Relaxed structures: R-3m NaHF2(01-12) on F-43m GaAs(110)

4 cells of NaHF2(01-12) on 3 of GaAs(110), with [2-1-10] along [1-1-2]; the film is strained by +3.0% and −1.5% in the plane and +0.8% along its normal. The learned potential PET-MAD placed the film on the substrate, for up to three pairs of terminations. DFT then relaxed up to 6 Å on each side of the interface, with the rest of the substrate held and the rest of the film rigid, and the same atoms of each slab alone.

The interface (36 As, 56 F, 36 Ga, 28 H and 28 Na atoms), relaxed in r2SCAN+rVV10:
184
Lattice="3.9949 5.6497 0 -7.9899 5.6497 0 0 0 56" pbc="T T F"
As -0.008 1.229 7.109
As -4.003 6.878 7.109
As -0.008 6.878 7.109
Ga -2.005 2.421 7.778
Ga -6 8.071 7.778
Ga -2.005 8.071 7.778
Ga -0.001 0.015 9.262
Ga -3.996 5.665 9.262
Ga -0.001 5.665 9.262
As -5.995 4.246 9.362
As -2 4.246 9.362
As 1.995 4.246 9.362
As -0.001 1.387 11.328
As -3.996 7.037 11.328
As -0.001 7.037 11.328
Ga -1.998 2.811 11.36
Ga -5.993 8.46 11.36
Ga -1.998 8.46 11.36
Ga 0 0 13.341
As -5.992 4.237 13.341
As -1.998 4.237 13.341
As 1.998 4.237 13.341
Ga -3.995 5.65 13.341
Ga 0 5.65 13.341
As 0 1.412 15.339
Ga -1.998 2.825 15.339
Ga 1.998 2.825 15.339
As -3.995 7.062 15.339
As 0 7.062 15.339
Ga -1.998 8.475 15.339
Ga 0 0 17.336
As -5.992 4.237 17.336
As -1.998 4.237 17.336
As 1.998 4.237 17.336
Ga -3.995 5.65 17.336
Ga 0 5.65 17.336
As 0 1.412 19.334
Ga -1.998 2.825 19.334
Ga 1.998 2.825 19.334
As -3.995 7.062 19.334
As 0 7.062 19.334
Ga -1.998 8.475 19.334
Ga 0 0 21.331
As -5.992 4.237 21.331
As -1.998 4.237 21.331
As 1.998 4.237 21.331
Ga -3.995 5.65 21.331
Ga 0 5.65 21.331
As 0 1.412 23.329
Ga -1.998 2.825 23.329
Ga 1.998 2.825 23.329
As -3.995 7.062 23.329
As 0 7.062 23.329
Ga -1.998 8.475 23.329
As -2.003 4.232 25.332
As 1.996 4.215 25.338
Ga 0.002 5.642 25.306
Ga -3.998 5.658 25.343
As -1.996 9.869 25.341
Ga -3.994 11.284 25.3
As 0.001 1.441 27.278
As -0.005 7.096 27.298
Ga -1.994 2.855 27.366
As -3.989 7.049 27.369
Ga -5.969 8.478 27.374
Ga -2.021 8.506 27.392
Ga 0.023 5.254 28.843
Ga -4.008 10.925 28.855
Ga -3.997 5.414 29.2
As -1.976 4.073 29.482
As 2.007 4.056 29.5
As -2.028 9.722 29.514
F -3.959 6.256 31.051
F 2.057 6.276 31.848
H -3.045 5.675 31.912
Na -2.078 2.786 32.24
H 2.888 5.671 32.203
Na -4.106 8.46 32.152
F 0.028 3.408 32.322
Na -6.041 5.533 32.331
Na 0.002 5.585 32.348
H 0.892 2.757 32.413
F -0.16 7.755 32.549
F -2.42 5.265 32.578
F -6.159 7.711 32.6
H -1.148 8.404 32.587
F -4.212 10.668 32.605
F -2.024 9.005 32.741
F -2.018 2.766 34.497
F -4.074 8.289 34.493
F -5.982 5.585 34.588
F -0.035 5.552 34.567
H -1.181 2.133 34.946
Na -6.198 7.773 34.924
H -3.201 7.758 34.933
Na -0.171 7.78 34.917
Na -4.122 10.54 34.901
H 0.836 4.942 34.988
H -5.149 4.961 35.001
Na -2.168 4.967 34.961
F -0.353 1.498 35.376
F -4.284 4.336 35.406
F 1.692 4.341 35.391
F -2.313 7.178 35.398
F -1.87 4.761 37.165
F -5.865 7.585 37.165
F 0.128 7.585 37.165
F -3.867 10.41 37.165
Na -0.064 1.309 37.648
Na -4.059 4.134 37.648
H -1.061 4.135 37.646
Na 1.933 4.134 37.648
H -5.056 6.96 37.646
Na -2.062 6.959 37.648
H 0.937 6.96 37.646
H -3.059 9.785 37.646
F -0.258 3.507 38.131
F -4.253 6.332 38.131
F 1.739 6.332 38.131
F -2.256 9.157 38.131
F 0.213 1.169 39.864
F -3.782 3.994 39.864
F 2.211 3.994 39.864
F -1.784 6.819 39.864
H -2.973 3.368 40.346
Na 0.021 3.367 40.347
H -6.968 6.193 40.346
Na -3.974 6.192 40.347
H -0.976 6.193 40.346
Na 2.018 6.192 40.347
H -4.971 9.018 40.346
Na -1.977 9.017 40.347
F -2.17 2.741 40.831
F -6.165 5.566 40.831
F -0.173 5.566 40.831
F -4.168 8.39 40.831
F 0.299 3.227 42.564
F -3.696 6.052 42.564
F 2.296 6.052 42.564
F -1.699 8.877 42.564
Na -1.891 2.601 43.047
H 1.107 2.602 43.046
Na -5.886 5.425 43.047
H -2.888 5.427 43.046
Na 0.106 5.425 43.047
H 3.105 5.427 43.046
Na -3.889 8.25 43.047
H -0.89 8.252 43.046
F -2.085 4.799 43.53
F -6.08 7.624 43.53
F -0.087 7.624 43.53
F -4.082 10.449 43.53
F -1.657 2.41 45.295
F -5.652 5.235 45.295
F 0.341 5.235 45.295
F -3.654 8.06 45.295
H -0.802 1.809 45.737
H -4.797 4.634 45.737
H 1.195 4.634 45.737
H -2.8 7.458 45.737
Na -1.803 4.632 45.787
Na -5.798 7.457 45.787
Na 0.195 7.457 45.787
Na -3.8 10.282 45.787
F 0.038 1.21 46.19
F -3.957 4.035 46.19
F 2.036 4.035 46.19
F -1.959 6.86 46.19
F -1.622 4.503 48.081
F -5.617 7.328 48.081
F 0.375 7.328 48.081
F -3.619 10.153 48.081
Na 0.209 1.091 48.429
Na -3.786 3.915 48.429
Na 2.207 3.915 48.429
Na -1.788 6.74 48.429
H -0.718 3.861 48.499
H -4.713 6.686 48.499
H 1.279 6.686 48.499
H -2.716 9.511 48.499
F 0.117 3.275 48.87
F -3.878 6.1 48.87
F 2.115 6.1 48.87
F -1.88 8.925 48.87

The strained slab of R-3m NaHF2(01-12) alone (56 F, 28 H and 28 Na atoms), relaxed in r2SCAN+rVV10:
112
Lattice="3.9949 5.6497 0 -7.9899 5.6497 0 0 0 30.24" pbc="T T F"
F -0.111 3.503 6.591
F -4.109 6.323 6.591
F 1.887 6.328 6.591
F -2.112 9.148 6.591
Na -2.209 2.867 7.046
H 0.716 2.916 6.963
Na -6.207 5.688 7.046
H -3.28 5.74 6.963
Na -0.212 5.692 7.046
H 2.712 5.74 6.964
Na -4.21 8.513 7.046
H -1.283 8.564 6.962
F -2.367 5.097 7.393
F -6.364 7.917 7.394
F -0.369 7.922 7.394
F -4.367 10.742 7.393
F -2.03 2.738 9.276
F -6.028 5.56 9.276
F -0.033 5.563 9.276
F -4.03 8.385 9.276
H -1.184 2.135 9.731
H -5.179 4.96 9.731
Na -2.187 4.965 9.684
H 0.815 4.961 9.73
Na -6.184 7.787 9.684
H -3.182 7.785 9.732
Na -0.189 7.79 9.684
Na -4.187 10.612 9.684
F -0.336 1.532 10.172
F -4.329 4.359 10.172
F 1.661 4.357 10.172
F -2.332 7.184 10.172
F -1.908 4.789 11.937
F -5.903 7.614 11.937
F 0.089 7.614 11.937
F -3.906 10.438 11.937
Na -0.103 1.337 12.42
Na -4.098 4.162 12.42
H -1.1 4.163 12.419
Na 1.894 4.162 12.42
H -5.095 6.988 12.419
Na -2.101 6.987 12.42
H 0.898 6.988 12.419
H -3.097 9.813 12.419
F -0.297 3.535 12.904
F -4.292 6.36 12.904
F 1.7 6.36 12.904
F -2.294 9.185 12.904
F 0.174 1.197 14.637
F -3.821 4.022 14.637
F 2.172 4.022 14.637
F -1.823 6.847 14.637
H -3.012 3.397 15.119
Na -0.018 3.395 15.12
H -7.007 6.221 15.119
Na -4.013 6.22 15.12
H -1.015 6.221 15.119
Na 1.98 6.22 15.12
H -5.01 9.046 15.119
Na -2.015 9.045 15.12
F -2.209 2.769 15.603
F -6.204 5.594 15.603
F -0.212 5.594 15.603
F -4.207 8.419 15.603
F 0.26 3.256 17.337
F -3.735 6.08 17.337
F 2.257 6.08 17.337
F -1.738 8.905 17.337
Na -1.93 2.629 17.819
H 1.068 2.63 17.818
Na -5.925 5.454 17.819
H -2.927 5.455 17.818
Na 0.067 5.454 17.819
H 3.066 5.455 17.818
Na -3.928 8.278 17.819
H -0.929 8.28 17.818
F -2.124 4.827 18.303
F -6.119 7.652 18.303
F -0.126 7.652 18.303
F -4.121 10.477 18.303
F -1.696 2.438 20.068
F -5.691 5.263 20.068
F 0.302 5.263 20.068
F -3.693 8.088 20.068
H -0.841 1.837 20.509
H -4.836 4.662 20.509
H 1.156 4.662 20.509
H -2.839 7.487 20.509
Na -1.841 4.66 20.56
Na -5.836 7.485 20.56
Na 0.156 7.485 20.56
Na -3.839 10.31 20.56
F -0.001 1.238 20.963
F -3.995 4.063 20.963
F 1.997 4.063 20.963
F -1.998 6.888 20.963
F -1.661 4.531 22.854
F -5.656 7.356 22.854
F 0.336 7.356 22.854
F -3.658 10.181 22.854
Na 0.17 1.119 23.202
Na -3.825 3.943 23.202
Na 2.168 3.943 23.202
Na -1.827 6.768 23.202
H -0.757 3.889 23.272
H -4.752 6.714 23.272
H 1.24 6.714 23.272
H -2.755 9.539 23.272
F 0.079 3.303 23.643
F -3.916 6.128 23.643
F 2.076 6.128 23.643
F -1.919 8.953 23.643
